Relaxed structures: TiN(001) on ScPO4(100) (zircon structure)

The metal film is strained to fit the substrate, and the learned potential PET-MAD placed it. DFT then relaxed the substrate's upper half and the film's two nearest planes, with the rest of the film rigid.

The substrate's slab alone (72 O, 18 P and 18 Sc atoms), relaxed in r2SCAN+rVV10:
108
Lattice="0 6.565 0 -17.3691 0 0 0 0 28.6287" pbc="T T F"
O -13.421 0.001 5.501
O -7.631 0.001 5.501
O -1.841 0.001 5.501
O -14.081 3.282 5.5
O -8.291 3.282 5.5
O -2.501 3.282 5.5
P -14.468 0 6.591
P -8.678 0 6.591
P -2.889 0 6.591
O -15.491 1.169 6.576
O -9.701 1.169 6.576
O -3.911 1.169 6.576
O -12.009 2.115 6.573
O -6.219 2.115 6.573
O -0.43 2.115 6.573
P -13.033 3.283 6.59
P -7.244 3.283 6.59
P -1.454 3.283 6.59
O -12.01 4.452 6.573
O -6.22 4.452 6.573
O -0.43 4.452 6.573
O -15.493 5.397 6.571
O -9.703 5.397 6.571
O -3.914 5.397 6.571
Sc -11.672 0 6.744
Sc -5.882 0 6.744
Sc -0.093 0 6.744
Sc -15.829 3.284 6.745
Sc -10.039 3.284 6.745
Sc -4.249 3.284 6.745
O -13.938 3.284 7.872
O -8.148 3.284 7.872
O -2.358 3.284 7.872
O -13.564 6.563 7.872
O -7.774 6.563 7.872
O -1.984 6.563 7.872
O -16.39 3.283 8.785
O -10.6 3.283 8.785
O -4.81 3.283 8.785
O -16.902 6.564 8.785
O -11.113 6.564 8.785
O -5.323 6.564 8.785
P -15.922 0 9.971
Sc -13.027 0 9.971
P -10.132 0 9.971
Sc -7.237 0 9.971
P -4.342 0 9.971
Sc -1.448 0 9.971
O -14.947 1.187 9.971
O -9.157 1.187 9.971
O -3.367 1.187 9.971
O -12.554 2.095 9.971
O -6.765 2.095 9.971
O -0.975 2.095 9.971
Sc -14.474 3.283 9.971
P -11.579 3.283 9.971
Sc -8.685 3.283 9.971
P -5.79 3.283 9.971
Sc -2.895 3.283 9.971
P 0 3.283 9.971
O -12.554 4.47 9.971
O -6.765 4.47 9.971
O -0.975 4.47 9.971
O -14.947 5.378 9.971
O -9.157 5.378 9.971
O -3.367 5.378 9.971
O -16.903 0 11.158
O -11.113 0 11.158
O -5.323 0 11.158
O -16.388 3.283 11.157
O -10.598 3.283 11.157
O -4.809 3.283 11.157
O -13.937 3.284 12.069
O -8.148 3.284 12.069
O -2.358 3.284 12.069
O -13.564 6.562 12.068
O -7.774 6.562 12.068
O -1.984 6.562 12.068
Sc -15.826 3.283 13.199
Sc -10.037 3.283 13.199
Sc -4.247 3.283 13.199
Sc -11.671 6.564 13.2
Sc -5.881 6.564 13.2
Sc -0.092 6.564 13.2
O -15.489 1.169 13.364
O -9.7 1.169 13.364
O -3.91 1.169 13.364
O -12.009 2.113 13.367
O -6.219 2.113 13.367
O -0.429 2.113 13.367
P -13.032 3.282 13.351
P -7.242 3.282 13.351
P -1.452 3.282 13.351
O -12.009 4.45 13.369
O -6.219 4.45 13.369
O -0.429 4.45 13.369
O -15.493 5.397 13.369
O -9.703 5.397 13.369
O -3.914 5.397 13.369
P -14.468 6.564 13.35
P -8.678 6.564 13.35
P -2.888 6.564 13.35
O -14.079 3.28 14.441
O -8.289 3.28 14.441
O -2.499 3.28 14.441
O -13.42 6.564 14.44
O -7.63 6.564 14.44
O -1.841 6.564 14.44

The strained film alone (52 N and 52 Ti atoms), relaxed in r2SCAN+rVV10:
104
Lattice="0 6.565 0 -17.3691 0 0 0 0 28.6287" pbc="T T F"
N -6.021 0.142 16.635
N -16.71 0.647 16.635
N -10.03 1.152 16.635
N -3.349 1.657 16.635
N -14.038 2.162 16.635
N -7.357 2.667 16.635
N -0.677 3.172 16.635
N -11.366 3.677 16.635
N -4.685 4.182 16.635
N -15.374 4.687 16.635
N -8.693 5.192 16.635
N -2.013 5.697 16.635
N -12.702 6.202 16.635
Ti -14.706 0.142 16.792
Ti -8.025 0.647 16.792
Ti -1.345 1.152 16.792
Ti -12.033 1.657 16.792
Ti -5.353 2.162 16.792
Ti -16.042 2.667 16.792
Ti -9.361 3.172 16.792
Ti -2.681 3.677 16.792
Ti -13.37 4.182 16.792
Ti -6.689 4.687 16.792
Ti -0.009 5.192 16.792
Ti -10.697 5.697 16.792
Ti -4.017 6.202 16.792
N -14.706 0.143 18.79
Ti -6.021 0.143 18.804
Ti -16.709 0.648 18.804
N -8.025 0.648 18.79
Ti -10.029 1.153 18.804
N -1.345 1.153 18.79
N -12.033 1.658 18.79
Ti -3.349 1.658 18.804
Ti -14.037 2.163 18.804
N -5.353 2.163 18.79
N -16.042 2.668 18.79
Ti -7.357 2.668 18.804
N -9.361 3.173 18.79
Ti -0.677 3.173 18.804
Ti -11.365 3.678 18.804
N -2.681 3.678 18.79
N -13.369 4.183 18.79
Ti -4.685 4.183 18.804
Ti -15.373 4.688 18.804
N -6.689 4.688 18.79
Ti -8.693 5.193 18.804
N -0.009 5.193 18.79
N -10.697 5.698 18.79
Ti -2.013 5.698 18.804
Ti -12.701 6.203 18.804
N -4.017 6.203 18.79
Ti -14.707 0.142 20.924
N -6.022 0.142 20.924
N -16.711 0.647 20.924
Ti -8.026 0.647 20.924
N -10.03 1.152 20.924
Ti -1.346 1.152 20.924
Ti -12.034 1.657 20.924
N -3.35 1.657 20.924
N -14.039 2.162 20.924
Ti -5.354 2.162 20.924
Ti -16.043 2.667 20.924
N -7.358 2.667 20.924
Ti -9.362 3.172 20.924
N -0.678 3.172 20.924
N -11.366 3.677 20.924
Ti -2.682 3.677 20.924
Ti -13.37 4.182 20.924
N -4.686 4.182 20.924
N -15.375 4.687 20.924
Ti -6.69 4.687 20.924
N -8.694 5.192 20.924
Ti -0.01 5.192 20.924
Ti -10.698 5.697 20.924
N -2.014 5.697 20.924
N -12.703 6.202 20.924
Ti -4.018 6.202 20.924
N -14.707 0.142 23.037
Ti -6.022 0.142 23.037
Ti -16.711 0.647 23.037
N -8.026 0.647 23.037
Ti -10.03 1.152 23.037
N -1.346 1.152 23.037
N -12.034 1.657 23.037
Ti -3.35 1.657 23.037
Ti -14.039 2.162 23.037
N -5.354 2.162 23.037
N -16.043 2.667 23.037
Ti -7.358 2.667 23.037
N -9.362 3.172 23.037
Ti -0.678 3.172 23.037
Ti -11.366 3.677 23.037
N -2.682 3.677 23.037
N -13.37 4.182 23.037
Ti -4.686 4.182 23.037
Ti -15.375 4.687 23.037
N -6.69 4.687 23.037
Ti -8.694 5.192 23.037
N -0.01 5.192 23.037
N -10.698 5.697 23.037
Ti -2.014 5.697 23.037
Ti -12.703 6.202 23.037
N -4.018 6.202 23.037
